Relaxed structures from a DFT study of the Mo2N (fcc metal with ordered N in half of its octahedral holes)(001) / bcc W(110) junction

They can include metastable forms and reference structures, such as a clean host or a free molecule. Learned potentials proposed many of the starting structures, and made any amorphous part.

The stack (30 Mo, 15 N and 40 W atoms), relaxed in r2SCAN under constraints:
85
Lattice="4.3681 0 0 0 12.7199 0 0 0 33" pbc="T T F"
Mo 2.184 0 6.5
Mo 2.184 4.24 6.5
Mo 2.184 8.48 6.5
N 2.184 2.12 6.631
N 2.184 6.36 6.631
N 2.184 10.6 6.631
Mo 0 2.12 6.742
Mo 0 6.36 6.742
Mo 0 10.6 6.742
Mo 0 0 8.467
Mo 0 4.24 8.467
Mo 0 8.48 8.467
N 2.184 0 8.577
N 2.184 4.24 8.577
N 2.184 8.48 8.577
Mo 2.184 2.12 8.709
Mo 2.184 6.36 8.709
Mo 2.184 10.6 8.709
Mo 4.36 2.101 10.397
Mo 4.35 6.358 10.389
Mo 4.343 10.604 10.43
N 0.014 4.238 10.539
N 0.004 8.487 10.516
N 0.016 12.712 10.64
Mo 2.204 0.014 10.728
Mo 2.205 4.255 10.696
Mo 2.202 8.483 10.714
N 0.007 2.095 12.447
Mo 2.189 2.156 12.418
Mo 2.183 6.347 12.423
N 0.012 6.4 12.447
N 0.006 10.664 12.5
Mo 0.05 4.233 12.607
Mo 0.127 8.525 12.577
Mo 2.2 10.696 12.674
Mo 0.047 12.714 12.799
N 2.215 2.165 14.516
Mo 2.216 4.267 14.486
Mo 2.203 8.488 14.55
Mo 2.207 0.145 14.585
Mo 0.03 2.324 14.576
Mo 0.018 6.038 14.591
N 2.209 6.378 14.561
Mo 4.35 10.248 14.604
N 0.013 8.183 14.659
W 2.216 2.82 16.73
W 0.03 4.471 16.736
W 2.212 6.178 16.664
W 0.032 7.919 16.737
W 2.212 9.495 16.917
W 0.033 1.25 16.971
W 0.031 11.033 17.036
W 2.217 12.48 17.066
W 2.215 4.56 19.024
W 0.03 6.15 18.985
W 2.215 7.735 19.048
W 0.031 2.976 19.081
W 2.216 1.404 19.187
W 0.03 9.313 19.153
W 2.216 10.909 19.254
W 0.032 12.521 19.26
W 0.03 4.576 21.347
W 2.214 6.147 21.326
W 0.031 1.411 21.412
W 2.215 3 21.367
W 0.031 7.718 21.356
W 2.214 9.306 21.4
W 0.031 10.912 21.437
W 2.215 12.521 21.435
W 2.214 1.382 23.652
W 0.03 2.972 23.652
W 2.214 4.562 23.652
W 0.03 6.152 23.652
W 2.214 7.742 23.652
W 0.03 9.332 23.652
W 2.214 10.922 23.652
W 0.03 12.512 23.652
W 0.03 1.382 25.915
W 2.214 2.972 25.915
W 0.03 4.562 25.915
W 2.214 6.152 25.915
W 0.03 7.742 25.915
W 2.214 9.332 25.915
W 0.03 10.922 25.915
W 2.214 12.512 25.915

The stack (30 Mo, 15 N and 40 W atoms), relaxed in r2SCAN under constraints:
85
Lattice="4.3681 0 0 0 12.7199 0 0 0 33" pbc="T T F"
Mo 2.184 0 6.5
Mo 2.184 4.24 6.5
Mo 2.184 8.48 6.5
N 2.184 2.12 6.631
N 2.184 6.36 6.631
N 2.184 10.6 6.631
Mo 0 2.12 6.742
Mo 0 6.36 6.742
Mo 0 10.6 6.742
Mo 0 0 8.467
Mo 0 4.24 8.467
Mo 0 8.48 8.467
N 2.184 0 8.577
N 2.184 4.24 8.577
N 2.184 8.48 8.577
Mo 2.184 2.12 8.709
Mo 2.184 6.36 8.709
Mo 2.184 10.6 8.709
Mo 4.358 2.12 10.387
Mo 4.355 6.374 10.396
Mo 4.356 10.586 10.395
N 0.006 4.251 10.562
N 0.016 8.48 10.615
N 0.009 12.709 10.562
Mo 2.204 4.247 10.695
Mo 2.205 8.481 10.728
Mo 2.205 12.716 10.696
Mo 2.186 2.12 12.362
N 4.365 2.121 12.438
N 0 6.384 12.445
N 0.002 10.576 12.444
Mo 2.188 6.344 12.458
Mo 2.188 10.616 12.457
Mo 0.049 0.016 12.64
Mo 0.051 4.226 12.64
Mo 0.03 8.481 12.764
Mo 2.209 0.059 14.405
Mo 2.21 4.181 14.406
N 2.272 2.12 14.458
N 2.218 6.334 14.533
N 2.216 10.625 14.53
Mo 0.093 2.122 14.571
Mo 0.062 6.143 14.574
Mo 2.042 8.48 14.611
Mo 0.062 10.82 14.574
W 2.302 2.123 16.604
W 0.121 0.4 16.682
W 0.119 3.846 16.681
W 2.319 5.468 16.718
W 2.319 11.5 16.721
W 0.151 7.023 17.007
W 0.152 9.946 17.008
W 2.348 8.484 17.117
W 0.134 2.124 18.917
W 2.32 0.538 18.982
W 2.319 3.709 18.982
W 0.141 5.276 19.06
W 0.141 11.692 19.062
W 2.333 6.858 19.189
W 2.333 10.11 19.19
W 0.158 8.484 19.255
W 0.142 0.558 21.307
W 2.325 2.124 21.272
W 0.142 3.691 21.306
W 2.327 5.27 21.338
W 2.327 11.698 21.339
W 0.146 6.868 21.387
W 2.332 8.484 21.405
W 0.145 10.1 21.387
W 2.328 0.534 23.611
W 0.144 2.124 23.611
W 2.328 3.714 23.611
W 0.144 5.304 23.611
W 2.328 6.894 23.611
W 0.144 8.484 23.611
W 2.328 10.074 23.611
W 0.144 11.664 23.611
W 0.144 0.534 25.874
W 2.328 2.124 25.874
W 0.144 3.714 25.874
W 2.328 5.304 25.874
W 0.144 6.894 25.874
W 2.328 8.484 25.874
W 0.144 10.074 25.874
W 2.328 11.664 25.874

The stack (32 Mo, 16 N and 40 W atoms), relaxed in r2SCAN under constraints:
88
Lattice="4.3681 0 0 0 12.7199 0 0 0 33" pbc="T T F"
Mo 2.184 0 6.5
Mo 2.184 4.24 6.5
Mo 2.184 8.48 6.5
N 2.184 2.12 6.631
N 2.184 6.36 6.631
N 2.184 10.6 6.631
Mo 0 2.12 6.742
Mo 0 6.36 6.742
Mo 0 10.6 6.742
Mo 0 0 8.467
Mo 0 4.24 8.467
Mo 0 8.48 8.467
N 2.184 0 8.577
N 2.184 4.24 8.577
N 2.184 8.48 8.577
Mo 2.184 2.12 8.709
Mo 2.184 6.36 8.709
Mo 2.184 10.6 8.709
Mo 4.361 2.124 10.315
Mo 4.345 6.364 10.423
Mo 0.002 10.608 10.414
N 4.334 4.252 10.576
N 0.003 8.482 10.592
N 0.007 12.718 10.57
Mo 2.225 4.298 10.726
Mo 2.126 12.701 10.697
Mo 2.189 8.472 10.753
N 4.26 2.097 12.283
Mo 2.183 2.097 12.397
N 0.177 6.373 12.522
Mo 2.145 10.561 12.536
N 4.343 10.594 12.498
Mo 2.289 6.345 12.564
Mo 0.175 4.261 12.669
Mo 4.33 8.492 12.695
Mo 4.131 12.665 12.667
N 1.316 3.272 13.949
N 2.899 0.773 13.974
Mo 4.129 6.456 14.605
Mo 4.33 10.455 14.669
Mo 2.125 8.782 14.891
Mo 2.088 4.827 14.968
N 2.115 6.805 15.011
N 4.363 8.46 14.964
Mo 2.136 11.861 14.988
Mo 2.113 2.017 15.327
Mo 4.358 0.572 15.425
Mo 4.237 3.503 15.408
W 4.315 8.453 17.064
W 2.129 6.818 17.161
W 2.129 10.056 17.227
W 4.3 5.259 17.334
W 4.318 11.59 17.364
W 2.146 0.457 17.517
W 2.094 3.667 17.506
W 4.304 2.063 17.577
W 4.309 6.878 19.536
W 2.124 8.43 19.498
W 2.123 5.296 19.619
W 4.309 9.989 19.568
W 2.124 11.574 19.645
W 4.312 0.453 19.716
W 2.122 2.075 19.735
W 4.301 3.696 19.706
W 4.308 8.429 21.839
W 2.124 0.468 21.923
W 4.307 2.075 21.933
W 2.122 3.68 21.92
W 4.308 5.275 21.887
W 2.124 6.859 21.862
W 2.124 10.004 21.874
W 4.307 11.59 21.899
W 4.308 0.483 24.159
W 2.124 2.073 24.159
W 4.308 3.663 24.159
W 2.124 5.253 24.159
W 4.308 6.843 24.159
W 2.124 8.433 24.159
W 4.308 10.023 24.159
W 2.124 11.613 24.159
W 2.124 0.483 26.422
W 4.308 2.073 26.422
W 2.124 3.663 26.422
W 4.308 5.253 26.422
W 2.124 6.843 26.422
W 4.308 8.433 26.422
W 2.124 10.023 26.422
W 4.308 11.613 26.422

The stack (30 Mo, 15 N and 40 W atoms), relaxed in r2SCAN under constraints:
85
Lattice="4.3681 0 0 0 12.7199 0 0 0 33" pbc="T T F"
Mo 2.184 0 6.5
Mo 2.184 4.24 6.5
Mo 2.184 8.48 6.5
N 2.184 2.12 6.631
N 2.184 6.36 6.631
N 2.184 10.6 6.631
Mo 0 2.12 6.742
Mo 0 6.36 6.742
Mo 0 10.6 6.742
Mo 0 0 8.467
Mo 0 4.24 8.467
Mo 0 8.48 8.467
N 2.184 0 8.577
N 2.184 4.24 8.577
N 2.184 8.48 8.577
Mo 2.184 2.12 8.709
Mo 2.184 6.36 8.709
Mo 2.184 10.6 8.709
Mo 0 2.127 10.409
Mo 4.335 10.597 10.368
N 4.364 12.713 10.511
N 0.001 4.241 10.613
N 0.008 8.491 10.56
Mo 2.202 4.251 10.73
Mo 0.045 6.362 10.68
Mo 2.183 8.457 10.736
Mo 2.174 12.718 10.679
Mo 2.183 2.084 12.394
N 4.303 10.589 12.439
N 0.007 2.135 12.474
Mo 2.207 6.357 12.456
Mo 2.132 10.671 12.467
Mo 4.343 0.003 12.565
Mo 0.026 4.262 12.707
Mo 0.063 8.412 12.656
N 4.338 6.364 12.834
N 2.105 1.96 14.505
Mo 2.278 4.041 14.481
Mo 2.11 12.607 14.483
Mo 4.318 1.837 14.622
Mo 4.266 10.985 14.558
Mo 0.931 6.322 14.728
N 4.172 8.941 14.652
Mo 2.035 9.069 14.659
N 2.884 5.851 15.401
W 2.067 1.61 16.704
W 4.227 9.348 16.754
W 2.059 11.032 16.755
W 4.25 12.656 16.76
W 4.224 3.179 16.912
W 1.992 4.74 16.986
W 4.179 6.266 17.038
W 2.003 7.808 16.966
W 2.049 12.643 19.049
W 4.232 1.506 19.053
W 2.041 3.073 19.15
W 2.043 9.477 19.093
W 4.232 11.062 19.051
W 4.21 4.675 19.196
W 2.027 6.285 19.223
W 4.224 7.893 19.175
W 2.044 1.493 21.353
W 4.225 3.076 21.396
W 2.037 4.68 21.413
W 4.221 6.283 21.42
W 2.039 7.89 21.403
W 4.224 9.482 21.373
W 2.044 11.062 21.353
W 4.229 12.636 21.354
W 4.224 1.51 23.651
W 2.04 3.1 23.651
W 4.224 4.69 23.651
W 2.04 6.28 23.651
W 4.224 7.87 23.651
W 2.04 9.46 23.651
W 4.224 11.05 23.651
W 2.04 12.64 23.651
W 2.04 1.51 25.914
W 4.224 3.1 25.914
W 2.04 4.69 25.914
W 4.224 6.28 25.914
W 2.04 7.87 25.914
W 4.224 9.46 25.914
W 2.04 11.05 25.914
W 4.224 12.64 25.914

The stack (30 Mo, 15 N and 39 W atoms), relaxed in r2SCAN under constraints:
84
Lattice="4.3681 0 0 0 12.7199 0 0 0 33" pbc="T T F"
Mo 2.184 0 6.5
Mo 2.184 4.24 6.5
Mo 2.184 8.48 6.5
N 2.184 2.12 6.631
N 2.184 6.36 6.631
N 2.184 10.6 6.631
Mo 0 2.12 6.742
Mo 0 6.36 6.742
Mo 0 10.6 6.742
Mo 0 0 8.467
Mo 0 4.24 8.467
Mo 0 8.48 8.467
N 2.184 0 8.577
N 2.184 4.24 8.577
N 2.184 8.48 8.577
Mo 2.184 2.12 8.709
Mo 2.184 6.36 8.709
Mo 2.184 10.6 8.709
Mo 4.366 2.097 10.369
Mo 4.364 6.383 10.369
Mo 4.351 10.6 10.45
N 0.007 4.24 10.539
N 0.013 8.505 10.601
N 0.016 12.696 10.601
Mo 2.203 4.24 10.664
Mo 2.2 8.49 10.716
Mo 2.201 12.71 10.716
Mo 2.192 2.153 12.311
Mo 2.191 6.327 12.312
N 0.005 2.098 12.406
N 0.001 6.382 12.407
Mo 0.039 4.24 12.6
N 0.011 10.6 12.628
Mo 0.028 8.504 12.716
Mo 0.028 12.696 12.715
Mo 2.16 10.6 12.802
Mo 2.221 4.24 14.33
Mo 2.204 0.129 14.405
N 2.237 2.15 14.402
N 2.239 6.33 14.402
Mo 2.204 8.352 14.405
Mo 0.058 2.241 14.513
Mo 0.057 6.24 14.512
Mo 0.129 10.602 14.721
N 2.239 10.599 15.12
W 2.258 2.527 16.524
W 0.066 4.24 16.517
W 2.257 5.954 16.524
W 0.077 0.776 16.679
W 0.076 7.704 16.679
W 2.271 9.218 16.773
W 2.272 11.981 16.773
W 0.076 2.641 18.804
W 2.259 4.24 18.8
W 0.076 5.84 18.804
W 2.261 1.05 18.905
W 2.261 7.43 18.905
W 0.081 9.027 18.953
W 2.264 10.6 19.023
W 0.081 12.174 18.953
W 0.078 1.076 21.144
W 2.262 2.661 21.11
W 0.077 4.24 21.112
W 2.262 5.82 21.11
W 0.078 7.405 21.144
W 2.263 8.992 21.194
W 0.079 10.6 21.196
W 2.263 12.208 21.194
W 2.263 1.06 23.415
W 0.079 2.65 23.415
W 2.263 4.24 23.415
W 0.079 5.83 23.415
W 2.263 7.42 23.415
W 0.079 9.01 23.415
W 2.263 10.6 23.415
W 0.079 12.19 23.415
W 0.079 1.06 25.678
W 2.263 2.65 25.678
W 0.079 4.24 25.678
W 2.263 5.83 25.678
W 0.079 7.42 25.678
W 2.263 9.01 25.678
W 0.079 10.6 25.678
W 2.263 12.19 25.678

The stack (30 Mo, 15 N and 40 W atoms), relaxed in r2SCAN under constraints:
85
Lattice="4.3681 0 0 0 12.7199 0 0 0 33" pbc="T T F"
Mo 2.184 0 6.5
Mo 2.184 4.24 6.5
Mo 2.184 8.48 6.5
N 2.184 2.12 6.631
N 2.184 6.36 6.631
N 2.184 10.6 6.631
Mo 0 2.12 6.742
Mo 0 6.36 6.742
Mo 0 10.6 6.742
Mo 0 0 8.467
Mo 0 4.24 8.467
Mo 0 8.48 8.467
N 2.184 0 8.577
N 2.184 4.24 8.577
N 2.184 8.48 8.577
Mo 2.184 2.12 8.709
Mo 2.184 6.36 8.709
Mo 2.184 10.6 8.709
Mo 4.359 10.581 10.326
Mo 4.367 2.119 10.397
N 0.034 12.702 10.496
N 0.012 4.238 10.573
Mo 4.272 6.36 10.558
N 4.365 8.479 10.598
Mo 2.231 0.016 10.672
Mo 2.201 8.432 10.745
Mo 2.204 4.233 10.763
N 0.041 2.136 12.44
Mo 2.223 2.076 12.411
N 0.063 10.594 12.39
Mo 2.239 10.629 12.425
Mo 0.098 12.691 12.537
Mo 4.352 4.301 12.686
Mo 2.06 6.432 12.722
N 4.361 6.406 12.679
Mo 0.111 8.526 12.704
N 2.34 1.884 14.536
Mo 2.323 9.081 14.534
Mo 0.125 10.843 14.505
Mo 2.325 12.505 14.486
Mo 0.162 1.577 14.585
Mo 2.296 4.083 14.569
N 0.186 3.649 14.663
Mo 3.642 6.542 14.655
N 1.646 5.994 15.093
W 2.387 1.729 16.664
W 0.222 3.39 16.746
W 2.398 11.136 16.738
W 0.204 0.008 16.75
W 0.261 9.524 16.801
W 2.49 4.987 16.915
W 2.5 8.019 16.914
W 0.337 6.461 16.973
W 2.419 0.081 19.014
W 0.237 1.664 18.986
W 0.241 11.204 19.038
W 2.431 3.243 19.056
W 0.266 4.836 19.121
W 0.269 8.048 19.147
W 2.437 9.631 19.09
W 2.466 6.45 19.174
W 0.248 0.092 21.307
W 2.432 1.669 21.299
W 0.253 3.246 21.33
W 0.257 9.649 21.345
W 2.436 11.234 21.32
W 2.443 4.844 21.356
W 0.264 6.444 21.372
W 2.447 8.05 21.362
W 2.441 0.087 23.603
W 0.257 1.677 23.603
W 2.441 3.267 23.603
W 0.257 4.857 23.603
W 2.441 6.447 23.603
W 0.257 8.037 23.603
W 2.441 9.627 23.603
W 0.257 11.217 23.603
W 0.257 0.087 25.866
W 2.441 1.677 25.866
W 0.257 3.267 25.866
W 2.441 4.857 25.866
W 0.257 6.447 25.866
W 2.441 8.037 25.866
W 0.257 9.627 25.866
W 2.441 11.217 25.866

One of the parted halves (30 Mo and 15 N atoms), relaxed in r2SCAN with the first 18 atoms held:
45
Lattice="4.3681 0 0 0 12.7199 0 0 0 33" pbc="T T F"
Mo 2.184 0 6.5
Mo 2.184 4.24 6.5
Mo 2.184 8.48 6.5
N 2.184 2.12 6.631
N 2.184 6.36 6.631
N 2.184 10.6 6.631
Mo 0 2.12 6.742
Mo 0 6.36 6.742
Mo 0 10.6 6.742
Mo 0 0 8.467
Mo 0 4.24 8.467
Mo 0 8.48 8.467
N 2.184 0 8.577
N 2.184 4.24 8.577
N 2.184 8.48 8.577
Mo 2.184 2.12 8.709
Mo 2.184 6.36 8.709
Mo 2.184 10.6 8.709
Mo 0 2.12 10.34
Mo 4.367 6.36 10.34
Mo 4.366 10.6 10.339
N 0.002 0 10.577
N 0.001 4.24 10.577
N 0.005 8.481 10.577
Mo 2.186 0.002 10.693
Mo 2.186 4.24 10.693
Mo 2.186 8.48 10.693
N 0.001 2.122 12.424
N 0.009 6.362 12.423
N 0.013 10.601 12.423
Mo 2.185 2.122 12.552
Mo 2.186 6.361 12.552
Mo 2.186 10.6 12.551
Mo 0.003 0.002 12.696
Mo 0.003 4.242 12.697
Mo 0.003 8.482 12.696
Mo 2.187 0.002 14.329
Mo 2.188 4.241 14.33
Mo 2.187 8.481 14.329
Mo 4.364 2.12 14.425
Mo 4.361 6.362 14.425
Mo 4.358 10.602 14.424
N 2.182 2.121 14.699
N 2.179 6.362 14.699
N 2.176 10.602 14.699

One of the parted halves (40 W atoms), relaxed in r2SCAN with the first 16 atoms held:
40
Lattice="4.3681 0 0 0 12.7199 0 0 0 33" pbc="T T F"
W 4.308 0.483 24.159
W 2.124 2.073 24.159
W 4.308 3.663 24.159
W 2.124 5.253 24.159
W 4.308 6.843 24.159
W 2.124 8.433 24.159
W 4.308 10.023 24.159
W 2.124 11.613 24.159
W 2.124 0.483 26.422
W 4.308 2.073 26.422
W 2.124 3.663 26.422
W 4.308 5.253 26.422
W 2.124 6.843 26.422
W 4.308 8.433 26.422
W 2.124 10.023 26.422
W 4.308 11.613 26.422
W 2.124 0.482 17.437
W 4.309 2.073 17.437
W 2.125 3.663 17.436
W 4.309 5.254 17.436
W 2.125 6.843 17.437
W 4.309 8.433 17.436
W 2.125 10.022 17.436
W 4.309 11.612 17.437
W 4.308 0.483 19.631
W 2.125 2.073 19.631
W 4.309 3.663 19.631
W 2.125 5.253 19.631
W 4.309 6.843 19.631
W 2.125 8.433 19.631
W 4.309 10.023 19.631
W 2.124 11.613 19.631
W 2.124 0.483 21.895
W 4.308 2.073 21.895
W 2.124 3.663 21.895
W 4.309 5.253 21.895
W 2.125 6.843 21.895
W 4.309 8.433 21.895
W 2.124 10.023 21.895
W 4.308 11.613 21.895
